Relaxed point defects in La2MoO6 (I-42m)

Each is one defect in a periodic cell, named by the atoms that it adds and removes. Nearby atoms may have rearranged, and its site needn't be the most stable one. Unless it was free, the lattice is the bulk crystal's, which may come from another functional.

One La vacancy (La11Mo6O36, charge -3), loosely relaxed in r2SCAN:
53
Lattice="8.5761 -4.288 0 2.144 6.4321 -8.1067 6.4321 2.144 8.1067" pbc="T T T"
O 7.395 3.207 -7.126
O 5.395 5.384 -7.125
La 4.255 4.314 -5.159
La 8.583 4.251 -5.172
O 8.313 2.147 -4.297
O 2.163 3.996 -4.252
O 10.685 4.576 -4.305
O 4.545 6.437 -4.298
O 4.33 2.089 -4.03
O 6.425 4.29 -4.003
La 2.154 2.149 -2.939
La 6.472 2.144 -2.936
La 6.396 6.437 -2.936
O 5.275 -0.956 -1.079
O 9.563 -1.048 -1.061
O 7.582 0.968 -1.065
O 11.886 5.299 -1.13
O 11.969 0.891 -0.951
O 3.303 1.02 -1.042
O 5.377 3.221 -0.995
O 13.88 3.322 -1.05
O 9.471 3.358 -1.025
O 7.507 5.329 -1.037
Mo 4.273 -0.006 0.012
Mo 8.59 -0.02 -0.013
Mo 12.84 4.305 -0.031
Mo 8.549 4.352 0.025
Mo 4.366 4.215 0.081
O 9.582 -3.302 1.031
O 7.552 -1.016 0.994
O 9.626 5.383 0.989
O 9.567 0.93 1.116
O 11.875 3.336 1.094
O 16.157 3.31 1.066
O 11.932 -1.07 1.162
O 5.252 0.926 1.151
O 13.897 0.944 1.194
O 7.638 3.357 1.205
La 10.744 2.135 2.918
La 6.402 2.178 2.948
La 10.662 -2.182 2.956
La 15.067 2.182 2.972
O 8.58 2.142 4.037
O 12.867 -2.09 4.102
O 6.376 0.048 4.059
O 10.735 0.047 4.089
O 14.982 -0.038 4.144
O 12.847 2.099 4.08
La 8.559 -0.023 5.132
La 12.85 0.007 5.2
O 7.373 1.188 6.964
O 13.98 -1.124 7.076
Mo 14.994 -2.138 8.09

One interstitial O atom (La12Mo6O37, charge -2), relaxed in r2SCAN:
55
Lattice="8.5761 -4.288 0 2.144 6.4321 -8.1067 6.4321 2.144 8.1067" pbc="T T T"
O 7.533 3.084 -7.109
La 4.269 4.258 -5.233
La 8.595 4.254 -5.187
O 4.314 2.152 -4.107
O 6.442 4.276 -4.116
O 10.737 4.273 -4.06
O 4.257 6.41 -4.089
O 8.605 2.142 -4.049
O 2.163 4.288 -4.039
La 2.214 2.151 -2.952
La 6.461 2.143 -2.899
La 10.709 2.104 -2.858
La 6.442 6.418 -2.942
O 9.369 -1.271 -1.172
O 5.373 -0.889 -1.153
O 5.409 3.405 -1.152
O 12.091 5.524 -1.194
O 3.344 1.026 -1.064
O 13.561 3.165 -1.072
O 9.436 3.543 -1.093
O 7.465 5.301 -1.104
O 11.903 0.746 -1.042
O 7.878 1.071 -1.032
Mo 8.617 -0.175 -0.015
Mo 4.361 0.021 -0.034
Mo 12.81 4.397 -0.044
Mo 4.504 4.347 0.139
Mo 8.347 4.266 0.143
O 9.45 -3.221 1.028
O 7.424 -1.033 0.953
O 5.412 0.988 0.978
O 16.11 3.324 1.041
O 6.441 4.287 1.044
O 12.257 -1.162 1.092
O 3.396 -0.973 1.077
O 11.556 3.841 1.065
O 9.227 5.459 1.087
O 9.823 0.366 1.16
O 13.003 1.495 1.342
O 8.469 2.825 1.353
La 10.72 2.15 2.692
La 6.537 2.301 2.73
La 14.917 2.017 2.768
La 10.732 -2.114 2.87
O 12.826 -2.14 4.009
O 6.435 -0.011 3.986
O 10.717 0.003 3.976
O 6.438 4.286 4.032
O 8.599 2.148 4.09
O 12.869 2.157 4.084
La 8.539 0.029 5.127
La 12.831 -0.004 5.114
O 13.869 -1.307 6.943
O 7.438 1.185 7.042
Mo 14.946 -2.141 8.065

One interstitial O atom (La12Mo6O37, charge -1, atomic moments summing to 0.9 μB), loosely relaxed in r2SCAN:
55
Lattice="8.5761 -4.288 0 2.144 6.4321 -8.1067 6.4321 2.144 8.1067" pbc="T T T"
La 8.574 4.208 -5.205
La 4.288 4.296 -5.238
O 4.239 6.391 -4.184
O 4.285 2.107 -4.075
O 6.457 4.222 -4.111
O 8.59 2.097 -4.015
O 2.161 4.25 -4.047
O 10.709 4.268 -4.043
La 6.445 2.06 -2.947
La 10.746 2.116 -2.87
La 2.131 2.162 -2.901
La 6.422 6.424 -2.949
O 13.183 3.089 -1.506
O 5.138 -0.566 -1.417
O 8.954 -1.498 -1.297
O 9.396 3.525 -1.264
O 5.472 3.701 -1.22
O 11.491 0.482 -0.979
O 7.95 1.011 -0.966
O 7.71 5.584 -1.02
O 3.289 1.459 -0.817
O 12.085 5.476 -0.782
Mo 4.398 0.311 -0.052
Mo 8.537 -4.199 0.009
Mo 8.45 -0.364 -0.008
Mo 12.939 0.118 -0.022
Mo 12.743 4.029 -0.029
Mo 8.57 4.409 0.058
O 5.611 1.306 0.717
O 13.538 1.625 0.714
O 7.021 -1.03 0.797
O 11.43 3.27 0.865
O 9.72 5.443 0.862
O 9.189 -2.879 1.029
O 3.603 -0.642 1.224
O 16.6 3.238 1.244
O 6.966 4.33 1.212
O 13.937 4.529 1.206
O 9.623 0.047 1.289
O 8.558 2.901 1.347
O 12.516 -0.896 1.37
La 10.543 2.093 2.845
La 14.981 2.105 2.782
La 6.474 2.246 2.819
La 10.707 -2.057 2.869
O 12.856 2.112 3.94
O 6.444 -0.051 4.018
O 14.964 -0.009 4.03
O 4.29 2.124 4.035
O 10.669 -0.048 4.131
O 8.552 2.105 4.161
La 12.863 -0.016 5.197
La 8.517 -0.042 5.283
O 13.606 -1.614 7.063
O 7.637 1.54 7.065

O in place of one La atom (La11Mo6O37, charge -3), loosely relaxed in r2SCAN:
54
Lattice="8.5761 -4.288 0 2.144 6.4321 -8.1067 6.4321 2.144 8.1067" pbc="T T T"
Mo 2.156 6.405 -8.081
O 7.382 3.379 -7.251
O 5.355 5.423 -7.122
La 8.621 4.282 -5.181
La 4.331 4.275 -5.116
O 7.702 2.07 -5.041
O 2.221 3.91 -4.277
O 10.71 4.566 -4.294
O 4.584 6.391 -4.254
O 4.392 2.05 -3.958
O 8.698 2.093 -3.909
O 6.494 4.281 -3.899
La 2.189 2.112 -2.909
La 6.496 2.113 -2.865
La 6.435 6.424 -2.885
O 11.896 5.234 -1.191
O 9.512 -1.052 -1.086
O 5.238 -0.898 -1.108
O 11.986 0.729 -1.049
O 3.332 1.118 -0.965
O 13.925 3.306 -0.981
O 7.616 5.334 -1.028
O 7.609 1.034 -0.941
O 5.489 3.171 -0.871
O 9.497 3.276 -0.869
Mo 4.27 0.02 0.042
Mo 8.634 -0.007 0.028
Mo 12.868 4.339 -0.022
Mo 4.35 4.139 0.09
Mo 8.623 4.389 0.095
O 9.755 5.44 0.961
O 9.553 -3.311 1.1
O 11.908 -1.159 1.144
O 7.585 -0.978 1.051
O 9.664 0.91 1.143
O 16.218 3.207 1.076
O 5.28 0.879 1.212
O 13.76 0.941 1.233
O 11.919 3.419 1.16
O 7.664 3.558 1.369
La 10.696 -2.227 3.002
La 15.109 2.013 2.964
La 6.446 2.147 2.969
La 10.849 2.11 2.961
O 8.645 2.124 4.04
O 12.912 -2.126 4.13
O 6.416 0.03 4.069
O 10.786 0.009 4.102
O 12.913 2.024 4.198
O 6.428 4.186 4.189
La 8.597 -0.024 5.14
La 12.869 -0.047 5.275
O 7.426 1.261 6.938
O 13.964 -1.149 7.177

Mo in place of one O atom (La12Mo7O35, charge -2), loosely relaxed in r2SCAN:
54
Lattice="8.5761 -4.288 0 2.144 6.4321 -8.1067 6.4321 2.144 8.1067" pbc="T T T"
La 4.216 4.263 -5.314
La 8.581 4.258 -5.296
O 8.606 2.004 -4.261
O 6.359 4.27 -4.319
O 12.737 2.177 -4.148
O 2.098 4.199 -4.112
O 4.32 2.175 -4.025
La 6.558 2.217 -3
La 10.648 1.995 -2.89
La 2.141 2.176 -2.92
La 6.385 6.361 -2.949
Mo 9.167 4.776 -2.42
O 8.122 1.072 -1.314
O 11.593 0.481 -1.185
O 13.48 2.926 -1.19
O 5.361 -0.825 -1.139
O 3.496 1.221 -1.119
O 5.452 3.408 -1.084
O 10.009 3.45 -1.125
O 7.638 5.439 -1.145
O 9.297 -1.428 -0.944
O 12.281 5.467 -0.936
Mo 8.687 -0.028 -0.023
Mo 4.348 0.119 -0.032
Mo 12.899 4.108 0.004
Mo 4.234 4.15 -0.04
Mo 8.619 4.212 -0.041
Mo 8.405 -4.069 0.071
O 7.636 2.998 0.946
O 3.23 -0.85 0.951
O 7.405 -0.575 1.044
O 13.535 1.085 1.024
O 16.455 3.106 0.981
O 12.058 -1.276 1.082
O 9.881 0.664 1.099
O 5.304 1.005 1.133
O 11.695 3.439 1.115
O 14.121 4.718 1.156
O 9.477 5.19 1.198
O 8.885 -2.958 1.426
La 15.021 2.113 2.762
La 6.534 2.056 2.922
La 10.756 2.193 2.911
La 10.701 -2.104 2.961
O 4.275 2.098 4.034
O 8.654 2.23 4.041
O 12.894 2.153 4.005
O 6.421 4.243 3.985
O 10.796 -0.012 4.073
O 6.483 -0.053 4.184
La 12.91 -0.011 5.155
La 8.853 0.329 5.586
O 13.572 -1.335 7.072
O 7.551 1.86 7.079

Mo in place of one O atom (La12Mo7O35, charge -1, atomic moments summing to 0.9 μB), loosely relaxed in r2SCAN:
54
Lattice="8.5761 -4.288 0 2.144 6.4321 -8.1067 6.4321 2.144 8.1067" pbc="T T T"
La 8.571 4.246 -5.329
La 4.239 4.265 -5.305
O 8.628 2.022 -4.25
O 6.385 4.278 -4.3
O 12.746 2.178 -4.15
O 2.108 4.209 -4.125
O 4.33 2.174 -4.039
La 6.558 2.204 -2.994
La 10.656 1.986 -2.889
La 2.155 2.185 -2.921
La 6.35 6.389 -2.949
Mo 9.121 4.77 -2.405
O 8.135 1.068 -1.304
O 11.601 0.447 -1.21
O 13.448 2.931 -1.191
O 5.362 -0.836 -1.133
O 3.503 1.211 -1.116
O 5.465 3.403 -1.068
O 9.961 3.445 -1.136
O 7.597 5.464 -1.126
O 9.284 -1.444 -0.947
O 12.261 5.47 -0.923
Mo 8.69 -0.041 -0.024
Mo 4.36 0.12 -0.027
Mo 4.237 4.145 -0.046
Mo 12.87 4.107 0.007
Mo 8.587 4.257 -0.028
Mo 8.418 -4.068 0.07
O 3.252 -0.859 0.95
O 7.628 3.027 0.932
O 13.524 1.088 1.013
O 16.445 3.117 0.969
O 12.062 -1.281 1.074
O 7.411 -0.574 1.055
O 9.893 0.655 1.082
O 5.317 1.008 1.134
O 11.656 3.424 1.089
O 14.082 4.703 1.171
O 9.505 5.218 1.154
O 8.891 -2.959 1.424
La 15.015 2.118 2.767
La 10.718 -2.096 2.946
La 6.538 2.059 2.931
La 10.769 2.18 2.907
O 4.288 2.099 4.032
O 8.658 2.221 4.041
O 12.906 2.154 4.005
O 6.435 4.239 3.979
O 10.803 -0.017 4.086
O 6.482 -0.088 4.236
La 12.933 -0.007 5.163
La 8.871 0.343 5.575
O 13.566 -1.344 7.099
O 7.564 1.869 7.075

Mo in place of one La atom (La11Mo7O36, charge +3), loosely relaxed in r2SCAN:
54
Lattice="8.5761 -4.288 0 2.144 6.4321 -8.1067 6.4321 2.144 8.1067" pbc="T T T"
Mo 10.684 2.158 -8.021
O 5.448 5.488 -6.908
O 7.41 2.907 -6.784
La 4.211 4.339 -5.19
La 8.572 4.334 -5.185
O 4.174 2.267 -4.055
O 6.351 4.358 -4.061
O 8.9 2.195 -3.89
O 10.723 3.962 -3.891
O 10.637 0.403 -3.847
O 12.477 2.181 -3.828
Mo 10.676 2.192 -3.125
La 2.086 2.166 -2.801
La 6.294 2.246 -2.828
La 6.523 6.421 -2.787
O 11.695 1.14 -1.453
O 9.943 2.924 -1.527
O 7.978 4.865 -1.349
O 5.008 3.434 -1.159
O 9.382 -0.974 -1.051
O 3.233 0.927 -1.078
O 5.317 -0.945 -0.951
O 7.471 1.08 -1.044
O 13.942 3.274 -1.009
O 12.025 5.34 -1.017
Mo 12.599 0.227 -0.168
Mo 8.882 3.899 -0.197
Mo 8.531 0.146 0.012
Mo 12.898 4.232 0.045
Mo 4.254 0.035 0.056
O 9.727 5.003 0.841
O 11.614 -0.742 0.931
O 13.693 1.107 0.905
O 9.594 1.278 0.87
O 7.695 3.217 0.877
O 11.794 3.196 0.946
O 5.15 1.152 1.081
O 9.503 -3.269 1.177
O 16.264 3.178 1.154
O 7.644 -0.715 1.298
La 10.786 -2.084 2.902
La 6.447 2.146 2.906
La 10.671 2.181 2.928
La 14.868 2.167 2.873
O 14.995 0.077 4.016
O 6.463 -0.009 4.118
O 10.685 -0.016 4.056
O 4.278 2.093 4.081
O 8.552 2.174 4.129
O 12.825 2.263 4.073
La 12.849 0.027 5.273
La 8.579 0.066 5.328
O 7.374 1.23 7.047
O 13.905 -1.149 7.185

Mo in place of one La atom (La11Mo7O36, charge +2, atomic moments summing to 0.9 μB), loosely relaxed in r2SCAN:
54
Lattice="8.5761 -4.288 0 2.144 6.4321 -8.1067 6.4321 2.144 8.1067" pbc="T T T"
Mo 10.694 2.146 -8.046
O 5.455 5.502 -6.923
O 7.465 2.889 -6.792
La 4.2 4.337 -5.194
La 8.602 4.283 -5.119
O 4.194 2.242 -4.059
O 6.379 4.317 -4.063
O 10.651 0.328 -3.894
O 8.868 2.146 -3.851
O 12.547 2.168 -3.887
O 10.768 3.992 -3.862
Mo 10.709 2.156 -3.061
La 2.107 2.182 -2.824
La 6.332 2.232 -2.818
La 6.474 6.41 -2.835
O 11.592 1.234 -1.46
O 9.81 3.072 -1.446
O 7.826 5.03 -1.272
O 4.946 3.521 -1.247
O 9.364 -1.009 -1.071
O 3.284 0.93 -1.11
O 7.458 1.05 -1.004
O 13.922 3.237 -1.004
O 12.077 5.364 -1.013
O 5.35 -0.954 -0.938
Mo 12.549 0.265 -0.192
Mo 8.825 4.037 -0.204
Mo 4.278 0.038 0.05
Mo 8.516 0.086 0.028
Mo 12.918 4.233 0.053
O 9.738 5.102 0.844
O 11.62 -0.78 0.86
O 9.608 1.137 0.935
O 13.644 1.09 0.902
O 7.744 3.204 0.902
O 11.806 3.224 0.975
O 9.506 -3.263 1.14
O 5.164 1.164 1.076
O 16.288 3.164 1.138
O 7.616 -0.796 1.289
La 10.752 -2.127 2.934
La 6.468 2.145 2.903
La 10.671 2.185 2.927
La 14.916 2.203 2.921
O 15.005 0.068 4.014
O 6.465 -0.016 4.109
O 10.688 -0.014 4.065
O 4.28 2.116 4.068
O 8.562 2.162 4.117
O 12.83 2.257 4.088
La 8.579 0.02 5.314
La 12.856 0.025 5.253
O 7.416 1.247 7.03
O 13.895 -1.187 7.155
